Relaxed structures: Fm-3m Na2Se(110) on Pnna GeAsSe(001)

5 cells of Na2Se(110) on 3 of GeAsSe(001), with [1-11] along [110]; the film is strained by +1.5% and −4.4% in the plane and +1.1% along its normal. The learned potential PET-MAD placed the film on the substrate, for up to three pairs of terminations. DFT then relaxed up to 6 Å on each side of the interface, with the rest of the substrate held and the rest of the film rigid, and the same atoms of each slab alone.

The interface (48 As, 48 Ge, 80 Na and 88 Se atoms), relaxed in r2SCAN+rVV10:
264
Lattice="5.0911 10.1889 0 -10.1823 10.1889 0 0 0 56" pbc="T T F"
Se -0.352 1.583 7.555
Se -7.282 8.609 7.553
Se -2.191 8.609 7.553
Se 2.9 8.609 7.553
Se -5.443 11.772 7.555
Se -0.352 11.772 7.555
As -2.943 4.232 7.831
As -4.689 5.965 7.829
As 0.402 5.965 7.829
As -8.034 14.42 7.831
As -2.943 14.42 7.831
As -4.689 16.154 7.829
Ge -6.359 10.189 9.037
Ge -1.268 10.189 9.037
Ge 3.823 10.189 9.037
Ge 1.03 2.556 9.229
Ge -3.57 7.64 9.231
Ge 1.521 7.64 9.231
Ge -4.061 12.745 9.229
Ge 1.03 12.745 9.229
Ge -3.57 17.829 9.231
Ge -1.27 5.096 9.433
Ge -6.361 15.285 9.433
Ge -1.27 15.285 9.433
As -4.686 9.315 10.635
As 0.406 9.315 10.635
As -8.037 11.068 10.629
As -2.946 11.068 10.629
As 2.145 11.068 10.629
As -4.686 19.503 10.635
Se -0.373 3.491 10.909
Se -2.166 6.698 10.908
Se 2.925 6.698 10.908
Se -5.464 13.68 10.909
Se -0.373 13.68 10.909
Se -2.166 16.887 10.908
Se -2.91 3.502 13.532
Se -4.726 6.687 13.532
Se 0.365 6.687 13.532
Se -8.002 13.691 13.532
Se -2.91 13.691 13.532
Se -4.726 16.876 13.532
As -0.4 0.873 13.767
As -7.237 9.316 13.767
As -2.146 9.316 13.767
As 2.945 9.316 13.767
As -5.491 11.062 13.767
As -0.4 11.062 13.767
Ge -3.818 5.094 15.018
Ge 1.273 5.094 15.018
Ge -3.818 15.283 15.018
Ge -1.496 2.547 15.193
Ge -6.141 7.642 15.193
Ge -1.05 7.642 15.193
Ge -6.587 12.736 15.193
Ge -1.496 12.736 15.193
Ge -6.141 17.831 15.193
Ge -8.909 10.189 15.369
Ge -3.818 10.189 15.369
Ge 1.273 10.189 15.369
As -0.4 4.222 16.619
As -2.146 5.967 16.619
As 2.945 5.967 16.619
As -5.491 14.411 16.619
As -0.4 14.411 16.619
As -2.146 16.156 16.619
Se -4.726 8.597 16.854
Se 0.365 8.597 16.854
Se -8.002 11.781 16.854
Se -2.91 11.781 16.854
Se 2.181 11.781 16.854
Se -4.726 18.786 16.854
Se -0.365 1.592 19.453
Se -7.272 8.597 19.453
Se -2.181 8.597 19.453
Se 2.91 8.597 19.453
Se -5.456 11.781 19.453
Se -0.365 11.781 19.453
As -2.945 4.222 19.688
As -4.691 5.967 19.688
As 0.4 5.967 19.688
As -8.037 14.411 19.688
As -2.945 14.411 19.688
As -4.691 16.156 19.688
Ge -6.364 10.189 20.939
Ge -1.273 10.189 20.939
Ge 3.818 10.189 20.939
Ge 1.05 2.547 21.115
Ge -3.595 7.642 21.115
Ge 1.496 7.642 21.115
Ge -4.041 12.736 21.115
Ge 1.05 12.736 21.115
Ge -3.595 17.831 21.115
Ge -1.273 5.094 21.29
Ge -6.364 15.283 21.29
Ge -1.273 15.283 21.29
As -4.691 9.316 22.541
As 0.4 9.316 22.541
As -8.037 11.062 22.541
As -2.945 11.062 22.541
As 2.146 11.062 22.541
As -4.691 19.505 22.541
Se -0.365 3.502 22.776
Se -2.181 6.687 22.776
Se 2.91 6.687 22.776
Se -5.456 13.691 22.776
Se -0.365 13.691 22.776
Se -2.181 16.876 22.776
Se -8.03 13.69 25.328
Se -2.922 3.508 25.383
Se -4.737 6.717 25.43
Se 0.379 6.766 25.445
Se -2.893 13.628 25.355
Se -4.734 16.955 25.393
As -0.378 0.849 25.672
As -7.239 9.312 25.702
As -2.128 9.346 25.715
As 2.939 9.321 25.729
As -5.466 11.013 25.666
As -0.355 11.064 25.729
Ge 1.295 5.1 26.837
Ge -3.799 15.283 26.792
Ge -3.812 5.102 26.873
Ge -1.487 2.562 27.036
Ge -6.575 12.762 26.981
Ge -6.144 7.64 27.12
Ge -1.033 7.674 27.137
Ge -1.484 12.776 27.066
Ge -6.136 17.813 27.105
Ge -8.888 10.225 27.303
Ge -3.81 10.184 27.319
Ge 1.306 10.213 27.362
As -0.359 4.228 28.449
As -5.431 14.377 28.436
As -2.131 5.934 28.484
As -0.411 14.451 28.496
As -7.203 16.083 28.475
As -2.199 16.142 28.49
Se -8.002 11.899 28.714
Se -4.671 8.536 28.785
Se 0.28 8.691 28.846
Se -2.888 11.832 28.772
Se 2.33 11.783 28.799
Se -4.726 18.797 28.793
Na -1.173 10.899 31.446
Na 4.355 10.026 31.492
Na -3.702 5.957 31.604
Na -4.159 17.074 31.619
Na 1.884 4.818 31.668
Na -5.21 8.902 31.741
Na -6.822 12.075 31.68
Na -2.74 14.113 31.679
Se -1.379 16.593 31.746
Se 0.576 2.326 31.782
Na -2.178 2.732 31.764
Na 0.298 7.998 31.814
Se -2.449 8.434 31.765
Se 1.584 10.454 31.811
Se -5.51 14.589 31.768
Se -2.966 4.361 34.023
Se 1.115 6.394 34.049
Se -6.016 10.492 34.027
Se -1.953 12.529 33.987
Se -4.984 18.628 33.983
Na -0.146 3.824 34.103
Na -1.728 6.938 34.098
Na -7.269 7.899 34.087
Na 2.404 8.986 34.099
Na -3.167 9.953 34.069
Na -8.856 11.011 34.072
Na 0.826 11.962 34.087
Na -4.76 13.068 34.091
Na -0.672 15.097 34.08
Na -6.246 16.07 34.09
Se 0.602 2.329 36.487
Na -2.213 2.869 36.486
Na 1.86 4.907 36.486
Na -3.71 5.869 36.487
Na 0.363 7.906 36.487
Se -2.453 8.443 36.487
Na -5.268 8.982 36.486
Na 4.436 9.944 36.487
Se 1.62 10.48 36.487
Na -1.195 11.02 36.486
Na -6.765 11.982 36.487
Na -2.692 14.02 36.487
Se -5.507 14.556 36.487
Se -1.435 16.594 36.487
Na -4.249 17.134 36.486
Na -0.146 3.831 38.893
Se -2.962 4.367 38.894
Se 1.111 6.405 38.894
Na -1.704 6.945 38.893
Na -7.274 7.906 38.893
Na 2.369 8.983 38.893
Na -3.201 9.944 38.893
Se -6.017 10.48 38.894
Na -8.831 11.02 38.893
Na 0.872 11.982 38.893
Se -1.944 12.518 38.894
Na -4.758 13.058 38.893
Na -0.686 15.096 38.893
Na -6.256 16.057 38.893
Se -4.998 18.631 38.894
Se 0.602 2.329 41.3
Na -2.213 2.869 41.299
Na 1.86 4.907 41.299
Na -3.71 5.869 41.3
Na 0.363 7.906 41.3
Se -2.453 8.443 41.3
Na -5.268 8.982 41.299
Na 4.436 9.944 41.3
Se 1.62 10.48 41.3
Na -1.195 11.02 41.299
Na -6.765 11.982 41.3
Na -2.692 14.02 41.3
Se -5.507 14.556 41.3
Se -1.435 16.594 41.3
Na -4.249 17.134 41.299
Na -0.146 3.831 43.707
Se -2.962 4.367 43.707
Se 1.111 6.405 43.707
Na -1.704 6.945 43.706
Na -7.274 7.906 43.707
Na 2.369 8.983 43.706
Na -3.201 9.944 43.707
Se -6.017 10.48 43.707
Na -8.831 11.02 43.706
Na 0.872 11.982 43.707
Se -1.944 12.518 43.707
Na -4.758 13.058 43.706
Na -0.686 15.096 43.706
Na -6.256 16.057 43.707
Se -4.998 18.631 43.707
Na -2.216 2.877 46.083
Na 1.857 4.915 46.083
Na -3.705 5.86 46.086
Na 0.368 7.898 46.086
Na -5.27 8.991 46.083
Na 4.441 9.935 46.086
Na -1.197 11.029 46.083
Na -6.759 11.973 46.086
Na -2.686 14.011 46.086
Na -4.252 17.142 46.083
Se 0.604 2.329 46.175
Se -2.451 8.442 46.175
Se 1.622 10.48 46.175
Se -5.505 14.556 46.175
Se -1.432 16.593 46.175
Se -2.953 4.366 48.426
Se 1.12 6.404 48.426
Se -6.008 10.479 48.426
Se -1.935 12.517 48.426
Se -4.989 18.63 48.426
Na -0.21 3.97 48.456
Na -1.629 6.803 48.45
Na -7.338 8.045 48.456
Na 2.444 8.841 48.45
Na -3.265 10.083 48.456
Na -8.756 10.879 48.45
Na 0.808 12.121 48.456
Na -4.683 12.917 48.45
Na -0.61 14.955 48.45
Na -6.32 16.197 48.456

The strained slab of Fm-3m Na2Se(110) alone (80 Na and 40 Se atoms), relaxed in r2SCAN+rVV10:
120
Lattice="5.0911 10.1889 0 -10.1823 10.1889 0 0 0 30.24" pbc="T T F"
Se 0.608 2.331 6.791
Na -2.139 2.732 6.765
Na 1.934 4.77 6.765
Na -3.775 6.012 6.762
Na 0.298 8.049 6.762
Se -2.446 8.445 6.791
Na -5.194 8.845 6.765
Na 4.371 10.087 6.762
Se 1.627 10.482 6.791
Na -1.121 10.883 6.765
Na -6.83 12.125 6.762
Na -2.757 14.163 6.762
Se -5.501 14.558 6.791
Se -1.428 16.596 6.791
Na -4.175 16.997 6.765
Se -2.961 4.371 9.043
Se 1.112 6.408 9.043
Se -6.016 10.484 9.043
Se -1.943 12.522 9.043
Se -4.997 18.635 9.043
Na -0.142 3.826 9.13
Na -1.707 6.956 9.133
Na -7.27 7.902 9.13
Na 2.366 8.994 9.133
Na -3.197 9.94 9.13
Na -8.835 11.032 9.133
Na 0.876 11.977 9.13
Na -4.762 13.069 9.133
Na -0.689 15.107 9.133
Na -6.252 16.053 9.13
Se 0.6 2.332 11.509
Na -2.215 2.872 11.509
Na 1.858 4.91 11.509
Na -3.712 5.872 11.509
Na 0.361 7.91 11.509
Se -2.454 8.446 11.509
Na -5.269 8.986 11.509
Na 4.434 9.947 11.509
Se 1.618 10.484 11.509
Na -1.196 11.023 11.509
Na -6.766 11.985 11.509
Na -2.694 14.023 11.509
Se -5.509 14.559 11.509
Se -1.436 16.597 11.509
Na -4.251 17.137 11.509
Na -0.148 3.834 13.916
Se -2.964 4.37 13.916
Se 1.109 6.408 13.916
Na -1.706 6.948 13.915
Na -7.275 7.909 13.916
Na 2.367 8.986 13.915
Na -3.203 9.947 13.916
Se -6.018 10.483 13.916
Na -8.833 11.023 13.915
Na 0.87 11.985 13.916
Se -1.945 12.521 13.916
Na -4.76 13.061 13.915
Na -0.687 15.099 13.915
Na -6.257 16.061 13.916
Se -5 18.635 13.916
Se 0.6 2.332 16.323
Na -2.215 2.872 16.322
Na 1.858 4.91 16.322
Na -3.712 5.872 16.323
Na 0.361 7.91 16.323
Se -2.454 8.446 16.323
Na -5.269 8.986 16.322
Na 4.434 9.947 16.323
Se 1.618 10.484 16.323
Na -1.196 11.023 16.322
Na -6.766 11.985 16.323
Na -2.694 14.023 16.323
Se -5.509 14.559 16.323
Se -1.436 16.597 16.323
Na -4.251 17.137 16.322
Na -0.148 3.834 18.729
Se -2.964 4.37 18.729
Se 1.109 6.408 18.729
Na -1.706 6.948 18.729
Na -7.275 7.909 18.729
Na 2.367 8.986 18.729
Na -3.203 9.947 18.729
Se -6.018 10.483 18.729
Na -8.833 11.023 18.729
Na 0.87 11.985 18.729
Se -1.945 12.521 18.729
Na -4.76 13.061 18.729
Na -0.687 15.099 18.729
Na -6.257 16.061 18.729
Se -5 18.635 18.729
Na -2.217 2.881 21.106
Na 1.856 4.918 21.106
Na -3.706 5.863 21.109
Na 0.367 7.901 21.109
Na -5.272 8.994 21.106
Na 4.44 9.939 21.109
Na -1.199 11.032 21.106
Na -6.761 11.976 21.109
Na -2.688 14.014 21.109
Na -4.254 17.145 21.106
Se 0.602 2.332 21.198
Se -2.452 8.445 21.198
Se 1.621 10.483 21.198
Se -5.507 14.559 21.198
Se -1.434 16.597 21.198
Se -2.955 4.369 23.449
Se 1.118 6.407 23.449
Se -6.009 10.482 23.449
Se -1.937 12.52 23.449
Se -4.991 18.634 23.449
Na -0.212 3.973 23.478
Na -1.63 6.807 23.473
Na -7.339 8.049 23.478
Na 2.443 8.844 23.473
Na -3.267 10.086 23.478
Na -8.758 10.882 23.473
Na 0.806 12.124 23.478
Na -4.685 12.92 23.473
Na -0.612 14.958 23.473
Na -6.321 16.2 23.478
